Relaxed structures from a DFT study of an O vacancy holding one H in amorphous In2O3

They can include metastable forms and reference structures, such as a clean host or a free molecule. Learned potentials proposed many of the starting structures, and made any amorphous part.

A periodic cell (1 H, 72 In and 107 O atoms, charge -1), relaxed in r2SCAN:
180
Lattice="13.4645 0 0 0 13.4645 0 0 0 13.4645" pbc="T T T"
O 0.582 4.332 0.088
O 2.787 1.972 0.248
In 7.098 0.041 0.281
O 8.41 1.707 0.25
In 7.78 5.148 0.323
In 13.434 6.614 0.336
In 0.911 0.679 0.392
In 10.421 1.095 0.409
In 4.738 3 0.566
O 11.513 5.842 0.589
In 10.479 7.705 0.576
O 4.273 7.813 0.636
In 9.015 10.66 0.65
In 3.912 13.429 0.569
O 5.578 11.962 0.651
O 12.524 8.462 0.891
In 3.222 6.039 0.955
In 6.4 7.871 0.957
O 2.071 12.492 0.994
O 12.364 0.471 1.095
O 11.38 2.95 1.092
O 8.602 7.016 1.19
O 9.99 12.571 1.207
O 13.089 10.984 1.727
O 6.362 5.909 1.821
O 10.212 9.444 1.824
O 2.089 9.22 1.932
O 3.473 4.18 2.005
In 1.303 3.875 2.119
O 1.258 6.008 2.059
O 8.838 4.394 2.163
In 10.975 4.694 2.21
O 0.918 1.836 2.282
O 6.025 3.055 2.281
O 7.229 0.457 2.359
In 11.779 12.392 2.432
O 4.043 0.849 2.489
In 8.124 2.485 2.479
O 5.887 9.079 2.586
O 8.045 11.11 2.589
In 1.706 11.213 2.602
In 5.95 11.162 2.618
O 9.996 1.412 2.796
In 12.243 1.863 2.883
In 12.468 9.249 2.87
In 3.899 8.814 3.029
O 3.852 10.99 3.131
In 5.189 4.964 3.23
In 8.375 6.32 3.207
O 3.772 6.665 3.185
In 8.921 13.015 3.216
O 12.726 3.927 3.276
O 10.474 6.155 3.571
In 5.678 1.24 3.701
In 2.408 1.317 3.768
In 9.305 9.77 3.8
O 12.589 0.128 3.929
In 1.797 6.918 3.891
O 10.482 11.697 3.928
O 13.406 7.779 4.088
O 1.933 12.78 4.072
O 8.138 8.127 4.199
O 0.236 10.692 4.275
O 5.938 12.451 4.34
O 1.825 3.197 4.509
O 11.148 9.061 4.494
O 7.32 2.254 4.56
O 6.937 5.775 4.635
O 2.636 8.725 4.807
In 3.86 12.208 4.866
O 4.89 3.99 5.007
In 11.549 7.091 5.09
O 4.122 0.892 5.178
In 13.437 4.043 5.281
O 8.633 13.176 5.336
In 0.207 12.555 5.413
O 1.494 5.601 5.555
In 6.682 7.93 5.625
O 5.717 9.85 5.576
In 6.926 4.068 5.806
In 0.673 9.334 5.783
O 8.738 10.488 5.773
O 12.273 2.517 6.018
In 3.107 4.167 5.963
In 6.937 11.593 6.043
In 10.318 12.143 6.017
O 12.03 5.296 6.277
In 8.093 1.36 6.472
O 8.931 3.337 6.466
O 4.911 7.287 6.542
O 1.363 0.368 6.615
In 3.904 9.254 6.591
O 3.252 11.331 6.583
O 10.021 7.27 6.652
O 12.973 7.844 6.774
O 12.04 13.09 6.779
In 10.818 3.69 7.081
In 4.734 1.158 7.186
O 6.415 2.511 7.208
In 9.582 9.24 7.321
O 0.442 10.972 7.303
O 6.455 13.295 7.257
O 3.549 2.809 7.395
In 1.32 6.629 7.419
O 1.985 8.602 7.38
In 13.263 1.424 7.572
O 7.64 8.318 7.62
O 6.92 5.262 7.687
O 10.635 10.932 7.663
O 3.005 5.449 7.875
In 11.647 6.856 8.086
In 2.22 12.539 8.075
O 8.942 0.607 8.244
O 0.855 3.24 8.161
In 8.587 6.478 8.167
In 4.987 6.223 8.318
O 4.71 9.491 8.506
O 10.354 5.221 8.616
In 12.283 11.81 8.58
In 6.666 10.16 8.652
O 3.834 0.21 8.78
O 11.646 2.504 8.783
In 6.801 3.479 8.994
O 13.437 6.176 8.984
In 1.061 9.618 9.02
In 2.864 3.632 9.134
O 10.423 8.212 9.128
O 0.237 13.46 9.179
In 7.231 13.389 9.361
In 13.085 4.101 9.539
O 5.061 4.442 9.631
O 2.264 11.169 9.657
In 10.094 1.456 9.801
O 12.707 10.119 9.893
O 8.686 3.223 9.974
O 2.157 8.191 10.098
H 8.976 10.738 10.138
O 11.168 12.949 10.102
O 6.334 1.744 10.165
O 8.198 6.311 10.208
O 4.868 6.983 10.257
In 4.151 8.907 10.359
O 1.466 4.634 10.637
O 6.529 9.414 10.646
O 3.237 2.421 10.738
In 9.765 4.98 10.728
O 5.929 12.422 10.702
In 4.504 0.73 10.756
In 1.055 6.699 10.932
In 11.366 8.812 10.912
O 8.642 0.474 11.024
In 12.826 0.444 11.056
O 11.807 4.536 11.077
In 9.621 11.98 11.199
In 5.293 5.372 11.546
In 7.819 7.985 11.491
O 12.759 7.422 11.73
In 2.108 11.594 11.662
In 7.792 2.488 11.83
O 11.132 1.641 11.888
O 3.303 13.136 12.046
O 9.831 7.933 12.065
O 3.987 10.099 12.079
O 0.352 1.971 12.154
In 2.097 3.324 12.236
In 6.096 10.892 12.19
O 0.201 12.514 12.344
O 1.155 9.932 12.429
O 10.892 10.577 12.382
O 9.131 4.199 12.525
O 6.656 6.641 12.609
In 12.248 3.426 12.744
O 6.368 3.841 12.692
O 8.063 11.925 12.743
O 3.768 4.687 12.828
O 1.872 6.985 12.941
O 5.474 1.179 13.076
In 12.835 10.604 13.148
O 7.361 9.399 13.284
In 2.673 8.943 13.386

A periodic cell (1 H, 72 In and 107 O atoms, charge -1), relaxed in HSE06:
180
Lattice="13.4645 0 0 0 13.4645 0 0 0 13.4645" pbc="T T T"
O 0.572 4.312 0.067
O 8.402 1.699 0.241
O 2.789 1.977 0.237
In 7.087 0.049 0.295
In 7.789 5.157 0.321
In 13.405 6.643 0.331
In 0.905 0.68 0.389
In 10.405 1.101 0.42
O 4.285 7.72 0.475
In 4.738 3.01 0.565
O 11.501 5.902 0.638
In 10.459 7.746 0.584
In 3.914 13.452 0.564
In 8.938 10.677 0.687
O 5.575 11.979 0.665
In 3.19 6.032 0.931
In 6.359 7.859 0.934
O 12.516 8.495 0.9
O 2.08 12.532 1.02
O 12.354 0.474 1.091
O 11.375 2.963 1.071
O 8.603 7.009 1.188
O 9.975 12.578 1.218
O 13.093 11 1.748
O 6.373 5.922 1.838
O 10.161 9.473 1.799
O 2.149 9.252 1.924
O 3.457 4.195 1.994
In 1.284 3.874 2.073
O 8.829 4.387 2.148
O 1.238 5.993 2.051
In 10.959 4.696 2.201
O 0.916 1.849 2.265
O 6.008 3.065 2.287
O 7.235 0.47 2.368
In 11.758 12.393 2.422
O 4.048 0.858 2.492
In 8.108 2.494 2.487
O 5.801 9.105 2.509
O 8.015 11.127 2.618
In 1.72 11.236 2.603
In 5.923 11.17 2.622
O 9.984 1.421 2.782
In 12.239 1.856 2.853
In 12.51 9.253 2.877
O 3.751 6.693 3.142
In 3.877 8.842 3.114
In 5.174 4.978 3.214
In 8.369 6.33 3.203
O 3.837 11.006 3.183
In 8.919 13.025 3.226
O 12.709 3.903 3.262
O 10.448 6.108 3.604
In 5.68 1.226 3.699
In 2.41 1.323 3.736
In 9.301 9.77 3.799
O 12.582 0.13 3.904
In 1.789 6.889 3.884
O 10.474 11.699 3.924
O 13.415 7.766 4.069
O 1.931 12.803 4.076
O 8.095 8.15 4.163
O 0.274 10.682 4.292
O 11.145 9.031 4.427
O 5.929 12.438 4.356
O 1.818 3.165 4.528
O 7.3 2.257 4.559
O 6.974 5.78 4.658
O 2.632 8.678 4.851
In 3.849 12.231 4.889
O 4.888 4.075 5.018
In 11.549 7.084 5.074
O 4.131 0.901 5.178
In 13.425 4.032 5.251
O 8.652 13.188 5.34
In 0.198 12.565 5.394
O 1.498 5.574 5.545
O 5.712 9.825 5.584
In 6.705 7.927 5.651
In 6.936 4.072 5.805
In 0.698 9.334 5.808
O 8.741 10.485 5.773
In 3.099 4.132 5.958
In 10.315 12.132 6.01
O 12.298 2.525 6.052
In 6.932 11.574 6.056
O 12.028 5.285 6.246
O 8.945 3.317 6.446
In 8.091 1.358 6.472
O 1.34 0.338 6.634
O 4.947 7.303 6.598
In 3.922 9.248 6.636
O 3.26 11.32 6.585
O 10.047 7.297 6.656
O 12.996 7.819 6.741
O 12.042 13.062 6.757
In 10.821 3.69 7.071
In 4.748 1.157 7.182
O 6.42 2.516 7.201
In 9.58 9.248 7.348
O 0.454 10.948 7.308
O 6.46 13.295 7.254
O 3.566 2.807 7.399
In 1.326 6.612 7.399
O 1.996 8.579 7.412
In 13.257 1.412 7.589
O 7.667 8.304 7.62
O 6.944 5.246 7.705
O 10.64 10.931 7.651
O 3.002 5.426 7.868
In 11.661 6.868 8.072
In 2.224 12.527 8.064
O 0.854 3.195 8.222
In 8.603 6.473 8.167
O 8.921 0.625 8.252
In 4.99 6.176 8.321
O 4.697 9.533 8.547
O 10.368 5.227 8.597
In 12.29 11.794 8.569
In 6.661 10.171 8.671
O 3.832 0.207 8.758
O 11.623 2.511 8.781
In 6.795 3.457 8.994
O 13.442 6.165 8.961
In 1.088 9.62 9.035
In 2.844 3.613 9.126
O 10.472 8.226 9.124
O 0.202 13.456 9.178
In 7.239 13.392 9.37
In 13.08 4.106 9.542
O 5.081 4.432 9.647
O 2.228 11.205 9.664
In 10.095 1.44 9.794
O 12.727 10.107 9.864
O 8.67 3.213 9.975
O 11.164 12.944 10.092
O 6.327 1.732 10.171
O 8.278 6.348 10.21
O 4.874 6.957 10.246
O 2.161 8.209 10.151
H 8.963 10.765 10.153
In 4.177 8.87 10.378
O 1.461 4.642 10.641
In 4.493 0.715 10.727
O 3.228 2.408 10.72
In 9.768 4.946 10.706
O 6.548 9.406 10.655
O 5.941 12.421 10.697
In 1.053 6.701 10.934
In 11.384 8.836 10.912
O 8.653 0.473 11.02
In 12.819 0.412 11.059
O 11.797 4.497 11.078
In 9.636 11.984 11.215
In 7.839 7.991 11.5
In 5.292 5.372 11.56
O 12.757 7.42 11.718
In 2.124 11.596 11.665
In 7.79 2.497 11.836
O 11.142 1.607 11.903
O 3.34 13.115 12.045
O 0.36 1.946 12.143
O 9.83 8.037 12.09
O 4.005 10.088 12.069
In 2.1 3.311 12.219
In 6.093 10.896 12.184
O 10.967 10.614 12.332
O 0.228 12.522 12.352
O 9.109 4.206 12.504
O 1.188 9.965 12.485
O 6.686 6.629 12.592
In 12.267 3.374 12.726
O 6.368 3.848 12.704
O 3.762 4.672 12.816
O 8.055 11.935 12.756
O 1.829 6.991 12.955
O 5.476 1.19 13.106
In 12.857 10.619 13.168
O 7.321 9.408 13.299
In 2.701 8.932 13.384

A periodic cell (72 In and 108 O atoms), relaxed in r2SCAN:
180
Lattice="13.4645 0 0 0 13.4645 0 0 0 13.4645" pbc="T T T"
O 2.783 1.915 0.115
O 0.537 4.355 0.102
In 7.12 0.014 0.227
O 8.415 1.684 0.19
In 0.884 0.743 0.344
In 10.415 1.066 0.345
In 7.655 5.125 0.344
In 13.395 6.551 0.369
In 4.706 3.011 0.537
O 11.431 5.728 0.526
In 3.914 13.447 0.513
In 8.941 10.635 0.622
O 5.584 11.958 0.618
In 10.403 7.624 0.708
O 4.154 7.96 0.756
O 2.051 12.503 0.869
O 12.34 0.401 1.028
In 3.278 6.051 0.985
In 6.304 7.844 1.007
O 12.427 8.268 1.036
O 11.345 2.904 1.073
O 9.932 12.551 1.161
O 8.442 6.978 1.295
O 5.954 5.801 1.535
O 13.022 10.969 1.614
O 10.095 9.428 1.803
O 3.417 4.132 1.983
O 1.931 9.235 1.971
In 1.264 3.907 2.144
O 1.239 6.019 2.092
O 0.888 1.851 2.23
O 6.007 3.031 2.246
O 8.792 4.403 2.162
In 10.93 4.659 2.211
O 7.222 0.466 2.295
O 3.995 0.871 2.435
In 8.114 2.479 2.448
In 11.737 12.351 2.406
In 1.663 11.267 2.523
In 5.917 11.107 2.561
O 8.004 11.104 2.623
O 5.868 9.024 2.709
O 9.977 1.4 2.774
In 12.217 1.841 2.84
In 12.572 9.219 2.857
In 3.823 8.804 2.985
O 3.816 10.988 3.048
In 5.161 4.935 3.224
O 3.731 6.642 3.206
In 8.898 13.018 3.157
O 12.676 3.912 3.253
In 8.442 6.333 3.317
In 5.65 1.249 3.627
O 10.516 6.191 3.563
In 2.382 1.345 3.737
In 9.296 9.779 3.831
O 12.55 0.109 3.883
In 1.785 6.921 3.928
O 10.43 11.695 3.899
O 1.907 12.806 4.007
O 13.432 7.818 4.213
O 0.223 10.722 4.224
O 5.883 12.5 4.209
O 6.89 5.651 4.445
O 8.165 8.123 4.353
O 11.156 9.082 4.394
O 7.3 2.243 4.521
O 1.756 3.205 4.484
O 2.665 8.754 4.834
In 3.828 12.211 4.791
O 4.839 3.99 5.022
O 4.117 0.896 5.144
In 11.484 7.199 5.169
In 13.358 4.116 5.255
O 8.639 13.205 5.295
In 0.192 12.58 5.383
O 1.446 5.597 5.574
O 5.723 10.052 5.695
In 6.882 4.073 5.766
In 6.743 8.226 5.789
In 0.686 9.378 5.774
In 6.982 11.746 5.845
O 8.691 10.54 5.897
O 12.196 2.601 6.001
In 3.037 4.129 5.954
In 10.35 12.133 5.969
O 11.973 5.394 6.267
In 8.201 1.451 6.376
O 8.923 3.437 6.378
O 3.22 11.387 6.531
O 1.337 0.431 6.558
O 4.996 7.431 6.591
In 3.902 9.349 6.651
O 12.015 13.172 6.741
O 9.953 7.479 6.783
O 12.961 7.932 6.852
In 4.74 1.131 7.145
In 10.781 3.796 7.091
O 6.45 2.44 7.165
O 0.492 11.058 7.262
O 6.41 13.114 7.306
O 3.58 2.815 7.399
In 1.27 6.665 7.421
O 1.996 8.635 7.405
O 11.013 10.763 7.353
In 13.219 1.487 7.504
O 6.913 5.291 7.644
In 9.489 9.507 7.731
O 2.985 5.476 7.829
O 7.564 8.541 7.833
In 2.178 12.573 8.019
O 0.816 3.312 8.105
O 8.942 0.694 8.164
In 8.534 6.591 8.175
In 11.593 6.989 8.152
In 4.968 6.199 8.267
In 12.299 11.861 8.543
O 10.307 5.301 8.613
O 4.704 9.671 8.582
O 3.804 0.228 8.74
O 11.612 2.561 8.768
In 6.769 3.454 8.944
O 13.389 6.227 8.997
In 1.009 9.658 9.008
O 0.185 0.087 9.122
In 2.806 3.67 9.09
In 6.603 10.266 9.066
O 10.387 8.268 9.307
O 8.584 11.007 9.272
In 7.27 13.384 9.284
In 13.041 4.15 9.515
O 5.056 4.413 9.595
O 2.179 11.24 9.627
In 10.062 1.483 9.766
O 12.671 10.159 9.9
O 8.622 3.222 9.952
O 11.107 12.933 10.036
O 6.275 1.674 10.108
O 2.076 8.255 10.135
O 8.161 6.347 10.207
O 4.694 6.917 10.2
In 4.084 8.86 10.371
O 6.08 11.997 10.351
O 1.424 4.667 10.609
In 4.412 0.839 10.673
O 3.12 2.452 10.698
In 9.701 4.984 10.706
O 6.361 9.219 10.842
In 1.033 6.717 10.949
O 8.591 0.462 10.955
In 12.776 0.563 10.966
O 11.74 4.562 11.047
In 11.403 8.812 11.04
In 9.494 11.94 11.01
In 5.245 5.368 11.512
In 7.823 7.943 11.584
In 2.152 11.599 11.643
O 11.076 1.667 11.822
In 7.741 2.491 11.812
O 12.743 7.388 11.79
O 3.597 12.958 11.956
O 0.276 2.063 12.132
O 3.866 10.067 12.089
In 2.036 3.387 12.229
O 9.797 8.015 12.208
O 10.819 10.666 12.238
In 5.979 10.836 12.229
O 0.257 12.665 12.216
O 1.035 10.027 12.432
O 9.033 4.23 12.51
O 6.297 3.816 12.631
O 6.584 6.636 12.598
O 8.02 11.851 12.616
In 12.167 3.517 12.748
O 3.717 4.7 12.809
O 5.505 1.18 13.037
O 1.849 6.975 12.963
In 12.762 10.935 12.998
In 2.494 8.956 13.408
O 7.261 9.401 13.386

A periodic cell (1 H, 72 In and 107 O atoms, charge +1), relaxed in r2SCAN:
180
Lattice="13.4645 0 0 0 13.4645 0 0 0 13.4645" pbc="T T T"
O 0.62 4.355 0.125
O 2.824 1.929 0.204
In 7.091 0.023 0.257
O 8.377 1.715 0.279
In 7.823 5.155 0.349
In 0.897 0.705 0.43
In 0.014 6.653 0.379
In 10.421 1.233 0.452
In 4.739 3.007 0.586
O 11.566 5.849 0.615
In 10.499 7.697 0.564
In 8.864 10.579 0.611
O 5.567 11.957 0.604
O 10.113 12.509 0.621
In 3.907 13.424 0.592
O 4.287 7.803 0.654
In 3.228 6.038 0.947
O 12.545 8.504 0.908
In 6.406 7.85 0.957
O 2.062 12.505 0.977
O 12.356 0.544 1.112
O 11.402 3.005 1.153
O 8.618 7.023 1.194
O 13.068 11.039 1.718
O 6.394 5.9 1.846
O 10.171 9.472 1.754
O 2.113 9.264 1.91
O 3.481 4.19 2.009
O 1.293 6.048 2.083
In 1.316 3.904 2.169
O 8.875 4.386 2.192
O 7.158 0.451 2.338
O 0.957 1.846 2.319
O 6.016 3.052 2.309
In 11.018 4.746 2.272
In 11.645 12.418 2.292
In 8.111 2.486 2.437
O 4.027 0.838 2.529
O 5.893 9.136 2.53
O 8.034 11.174 2.522
In 1.706 11.246 2.601
In 5.918 11.209 2.578
O 9.948 1.26 2.708
In 12.296 1.875 2.921
In 12.52 9.295 2.887
In 3.92 8.828 3.015
In 8.372 6.31 3.216
O 3.809 6.681 3.219
O 3.853 11.013 3.167
O 12.777 3.948 3.306
In 5.189 4.981 3.252
In 8.756 13.045 3.349
O 10.48 6.214 3.593
In 5.658 1.294 3.719
In 9.293 9.742 3.739
In 2.407 1.306 3.83
O 10.371 11.735 3.834
O 12.508 0.075 3.866
In 1.839 6.929 3.929
O 13.447 7.818 4.122
O 8.09 8.142 4.143
O 1.952 12.757 4.139
O 0.251 10.694 4.271
O 5.965 12.454 4.349
O 7.401 2.209 4.546
O 11.155 9.125 4.466
O 1.862 3.197 4.561
O 6.932 5.764 4.663
O 2.696 8.774 4.823
In 3.877 12.177 4.917
O 4.913 3.894 4.996
In 11.58 7.15 5.097
O 4.162 0.85 5.242
In 0.024 4.069 5.319
In 0.125 12.572 5.348
O 8.568 13.121 5.467
O 1.557 5.626 5.593
O 5.723 9.829 5.602
In 6.718 7.89 5.654
In 6.923 4.006 5.775
In 0.729 9.343 5.765
O 8.722 10.438 5.772
O 12.215 2.547 5.943
In 3.144 4.156 6
In 6.941 11.519 5.981
In 10.307 12.016 5.988
O 12.105 5.356 6.281
In 8.351 1.456 6.436
O 8.972 3.438 6.432
O 1.259 0.471 6.519
O 4.928 7.264 6.59
O 10.09 7.282 6.65
In 3.986 9.192 6.634
O 13.04 7.919 6.832
O 3.484 11.461 6.828
O 11.973 13.031 6.769
In 10.864 3.79 7.057
In 4.759 1.126 7.218
O 6.532 2.267 7.215
O 0.488 11.057 7.301
O 2.062 8.66 7.377
In 9.489 9.19 7.397
In 13.156 1.471 7.517
O 3.67 2.826 7.463
In 1.36 6.668 7.457
O 7.654 8.16 7.566
O 6.257 12.69 7.626
O 6.905 5.118 7.658
O 10.455 10.952 7.775
O 3.035 5.45 7.906
In 1.927 12.668 8.036
O 0.846 3.259 8.097
In 8.591 6.372 8.107
In 11.674 6.906 8.095
O 8.931 0.627 8.272
In 5.054 6.127 8.313
O 10.391 5.235 8.615
O 4.815 9.62 8.615
In 12.175 11.787 8.608
O 3.788 0.131 8.805
O 11.64 2.52 8.752
In 4.683 11.655 8.769
In 6.803 3.399 8.984
O 13.445 6.187 8.995
In 1.102 9.667 8.986
O 0.182 0.016 9.142
In 2.833 3.657 9.142
O 10.418 8.223 9.154
In 13.09 4.112 9.517
In 7.349 13.401 9.477
H 6.661 9.389 9.608
O 2.425 11.233 9.594
O 5.078 4.383 9.672
In 10.114 1.492 9.823
O 12.762 10.136 9.85
O 8.691 3.208 9.979
O 2.12 8.125 10.005
O 6.33 1.691 10.186
O 8.173 6.207 10.155
O 5.063 6.987 10.221
O 11.148 12.951 10.179
In 4.071 8.746 10.319
O 6.975 9.511 10.522
O 5.842 12.281 10.49
O 1.46 4.627 10.637
O 3.123 2.381 10.714
In 9.796 4.995 10.735
In 4.51 0.875 10.906
In 1.017 6.682 10.948
In 11.396 8.796 10.898
O 8.662 0.502 11.111
In 12.85 0.506 11.059
O 11.829 4.544 11.077
In 7.888 7.866 11.442
In 5.34 5.345 11.559
In 2.044 11.662 11.633
O 12.788 7.471 11.784
In 9.949 12.344 11.826
O 11.122 1.662 11.892
In 7.836 2.545 11.868
O 9.877 7.8 12.036
O 4.094 9.979 11.985
O 3.464 12.99 12.027
In 6.081 10.829 12.124
O 0.339 2.005 12.199
In 2.086 3.348 12.263
O 10.952 10.48 12.251
O 0.187 12.526 12.323
O 1.218 9.944 12.379
O 9.173 4.197 12.543
O 6.683 6.614 12.611
O 7.965 11.869 12.617
O 6.388 3.833 12.739
In 12.26 3.508 12.79
O 3.782 4.676 12.816
O 1.902 7.005 12.926
O 5.468 1.174 13.027
O 7.314 9.342 13.196
In 12.864 10.5 13.166
In 2.722 8.96 13.377

A periodic cell (1 H, 72 In and 107 O atoms, charge +1), relaxed in HSE06:
180
Lattice="13.4645 0 0 0 13.4645 0 0 0 13.4645" pbc="T T T"
O 0.602 4.332 0.1
O 2.825 1.94 0.194
In 7.073 0.033 0.272
O 8.365 1.708 0.269
In 7.823 5.161 0.345
In 0.895 0.701 0.414
In 13.442 6.683 0.367
In 10.402 1.231 0.458
O 4.295 7.719 0.505
In 4.734 3.018 0.582
In 10.479 7.748 0.585
In 8.789 10.598 0.647
O 5.558 11.979 0.629
O 10.102 12.515 0.632
In 3.906 13.445 0.587
O 11.545 5.922 0.666
In 3.195 6.033 0.926
In 6.365 7.837 0.94
O 12.541 8.543 0.918
O 2.071 12.542 1.01
O 12.35 0.543 1.101
O 11.392 3.012 1.121
O 8.615 7.017 1.192
O 10.119 9.506 1.738
O 13.076 11.058 1.748
O 6.396 5.91 1.855
O 2.169 9.294 1.908
O 3.461 4.203 1.999
In 1.292 3.907 2.117
O 1.265 6.036 2.07
O 8.861 4.381 2.172
O 7.165 0.466 2.348
O 0.955 1.861 2.289
O 5.997 3.058 2.309
In 10.997 4.744 2.251
In 11.632 12.421 2.288
In 8.094 2.495 2.44
O 4.036 0.85 2.525
O 5.811 9.15 2.47
In 5.886 11.212 2.591
O 8.001 11.187 2.557
In 1.724 11.267 2.609
O 9.932 1.269 2.696
In 12.299 1.868 2.878
In 12.566 9.303 2.9
In 3.896 8.85 3.091
In 5.173 4.996 3.235
In 8.37 6.324 3.21
O 3.784 6.703 3.175
O 3.837 11.022 3.231
O 12.756 3.923 3.281
In 8.757 13.053 3.352
O 10.456 6.157 3.627
In 5.662 1.286 3.715
In 9.296 9.749 3.742
O 12.504 0.087 3.845
In 2.41 1.318 3.782
O 10.366 11.745 3.836
In 1.827 6.9 3.917
O 13.457 7.811 4.11
O 8.065 8.165 4.118
O 1.95 12.791 4.138
O 0.292 10.692 4.296
O 11.156 9.094 4.409
O 5.948 12.443 4.362
O 7.377 2.226 4.547
O 1.851 3.164 4.575
O 6.968 5.777 4.675
O 2.692 8.726 4.865
In 3.862 12.211 4.945
O 4.913 3.982 5.01
In 11.581 7.136 5.078
O 4.174 0.869 5.24
In 0.008 4.056 5.276
In 0.119 12.591 5.329
O 8.571 13.136 5.461
O 1.557 5.597 5.574
O 5.731 9.803 5.623
In 6.745 7.886 5.671
In 6.933 4.024 5.774
In 0.752 9.34 5.791
O 8.727 10.445 5.778
O 12.245 2.549 5.979
In 3.132 4.128 5.99
In 6.935 11.503 5.974
In 10.292 12.027 5.992
O 12.104 5.338 6.248
In 8.327 1.455 6.438
O 8.982 3.413 6.422
O 1.241 0.442 6.545
O 4.97 7.27 6.632
O 10.125 7.299 6.652
In 4.004 9.173 6.667
O 11.98 12.996 6.749
O 13.064 7.888 6.801
O 3.491 11.453 6.831
In 10.869 3.781 7.045
In 4.747 1.136 7.218
O 6.517 2.269 7.213
O 0.51 11.027 7.313
In 1.36 6.646 7.427
O 2.079 8.627 7.408
In 9.521 9.19 7.404
In 13.162 1.464 7.542
O 3.66 2.827 7.464
O 7.702 8.156 7.56
O 6.27 12.663 7.625
O 6.932 5.111 7.675
O 10.461 10.954 7.765
O 3.029 5.433 7.894
In 1.922 12.648 8.039
In 8.61 6.373 8.113
In 11.693 6.908 8.085
O 0.845 3.213 8.171
O 8.902 0.629 8.271
In 5.049 6.093 8.316
O 10.404 5.231 8.592
O 4.801 9.632 8.639
In 12.184 11.766 8.598
O 3.796 0.125 8.791
O 11.62 2.511 8.751
In 4.695 11.661 8.762
In 6.797 3.379 8.982
O 13.457 6.176 8.975
In 1.138 9.665 8.998
In 2.811 3.65 9.135
O 10.483 8.239 9.148
O 0.171 13.46 9.14
In 13.087 4.117 9.527
In 7.342 13.397 9.484
H 6.669 9.38 9.628
O 2.424 11.249 9.601
O 5.105 4.379 9.68
In 10.112 1.456 9.81
O 12.791 10.126 9.821
O 8.675 3.179 9.978
O 2.133 8.164 10.076
O 6.322 1.675 10.191
O 8.269 6.25 10.164
O 5.031 6.957 10.214
O 11.146 12.938 10.173
In 4.103 8.734 10.339
O 5.853 12.261 10.482
O 1.458 4.64 10.642
O 6.942 9.472 10.553
O 3.135 2.395 10.706
In 9.796 4.928 10.701
In 4.502 0.883 10.905
In 1.024 6.691 10.946
In 11.426 8.83 10.901
O 8.67 0.483 11.1
In 12.848 0.468 11.055
O 11.816 4.497 11.079
In 7.916 7.87 11.465
In 5.332 5.346 11.569
In 2.072 11.655 11.633
O 12.781 7.456 11.763
In 9.955 12.345 11.843
O 11.128 1.618 11.902
In 7.826 2.546 11.874
O 4.102 9.984 11.984
O 3.473 12.997 12.028
O 9.871 7.985 12.084
In 6.075 10.833 12.13
O 0.352 1.977 12.172
In 2.087 3.345 12.249
O 11.054 10.551 12.208
O 0.233 12.539 12.326
O 1.247 9.977 12.437
O 9.141 4.202 12.518
O 6.709 6.604 12.594
O 7.955 11.88 12.638
O 6.381 3.837 12.744
In 12.282 3.435 12.761
O 3.774 4.668 12.808
O 1.856 7.01 12.942
O 5.463 1.183 13.034
O 7.269 9.357 13.223
In 12.893 10.53 13.195
In 2.742 8.947 13.379
